Tetragonal BeCu2PbTe4 from first principles

This crystal was derived from BeCu2SnTe4 (I-4; itself a constructed crystal) by replacing Sn by Pb.

How was it computed?
The geometry is from r2SCAN (VASP, 500 eV cutoff) under symmetry constraints. Values from PBEsol (VASP) and the machine-learned potential PET-MAD-S 1.6 follow a separate relaxation.

Computing times, on virtual CPUs of a shared AMD EPYC server
Method | k-points | One run
r2SCAN (VASP) | 9×9×9 | not given
r2SCAN (GPAW) | 9×9×9 | 8.2 min on 8 CPUs
PBEsol (VASP) | 9×9×9 | not given
SCAN (VASP) | 9×9×9 | not given
HSE06 (VASP) | 5×5×5 | not given
PET-MAD-S 1.6 | n/a | under 1 s on 1 CPU
One run is the wall time to compute the 8-atom cell from scratch, at fixed geometry with those k-points, plus any analysis of its bands, orbitals and charges, which differs between methods.

The density of states is a broadened average over interpolated bands, and can be 20% or more from the value at the Fermi level itself.

Where are the atoms?
The crystal is tetragonal (I-4). Its primitive cell in JSON:
{"lattice_angstrom": [[-3.0304, 3.0304, 6.0697], [3.0304, -3.0304, 6.0697], [3.0304, 3.0304, -6.0697]], "species": ["Be", "Cu", "Cu", "Pb", "Te", "Te", "Te", "Te"], "fractional": [[0.5, 0.5, 0.0], [0.0, 0.0, 0.0], [0.25, 0.75, 0.5], [0.75, 0.25, 0.5], [0.1741, 0.6579, 0.0518], [0.3421, 0.3939, 0.5162], [0.6061, 0.1223, 0.9482], [0.8777, 0.8259, 0.4838]]}

What does the calculation predict?
Property | r2SCAN | PBEsol | PET-MAD-S 1.6
Formation energy (eV/atom) | −0.211 | −0.103 | −0.220
Volume per atom (Å³) | 27.87 | 27.11 | 28.06
Bulk modulus (GPa) | n/a | n/a | 46
Density of states at E_F (states/eV per atom) | 0.25 | 0.31 | n/a

It has no band gap in r2SCAN, and the states at the Fermi level are mainly Te p and Cu d.

What is known of its stability?
At 0 K, PET-MAD-S 1.6 finds no imaginary vibration in a supercell of 64 atoms.